Relaxed structures: NiGaF6

In NiGaF6, every Ni atom was replaced by V, Mn or Co. Each began in the structure of NiGaF6, and the atoms and the lattice relaxed within its symmetry.

VGaF6 (R-3), spin-polarized, relaxed in r2SCAN:
{"group": "R-3", "cell": {"a": 5.003, "c": 13.283}, "sites": [["F", "18f", 0.0045, 0.3833, 0.2487], ["Ga", "3b", 0, 0, 0.5], ["V", "3a", 0, 0, 0]]}

VGaF6 (R-3), spin-polarized, relaxed in PBEsol:
{"group": "R-3", "cell": {"a": 5.038, "c": 13.293}, "sites": [["F", "18f", 0.0021, 0.6142, 0.2488], ["Ga", "3b", 0, 0, 0.5], ["V", "3a", 0, 0, 0]]}

MnGaF6 (R-3), spin-polarized, unstable to distortion according to a learned potential, relaxed in r2SCAN:
{"group": "R-3", "cell": {"a": 5.033, "c": 13.241}, "sites": [["F", "18f", 0.0031, 0.6121, 0.249], ["Ga", "3b", 0, 0, 0.5], ["Mn", "3a", 0, 0, 0]]}

MnGaF6 (R-3), spin-polarized, unstable to distortion according to a learned potential, relaxed in PBEsol:
{"group": "R-3", "cell": {"a": 5.119, "c": 13.202}, "sites": [["F", "18f", 0.0015, 0.5982, 0.2494], ["Ga", "3b", 0, 0, 0.5], ["Mn", "3a", 0, 0, 0]]}

VGaF6 (R-3), held on the lattice of NiGaF6, spin-polarized, relaxed in r2SCAN:
{"group": "R-3", "cell": {"a": 4.91, "c": 13.065}, "sites": [["F", "18f", 0.0049, 0.3672, 0.2488], ["Ga", "3b", 0, 0, 0.5], ["V", "3a", 0, 0, 0]]}

VGaF6 (R-3), held on the lattice of NiGaF6, spin-polarized, relaxed in PBEsol:
{"group": "R-3", "cell": {"a": 4.887, "c": 12.98}, "sites": [["F", "18f", 0.0025, 0.3618, 0.249], ["Ga", "3b", 0, 0, 0.5], ["V", "3a", 0, 0, 0]]}
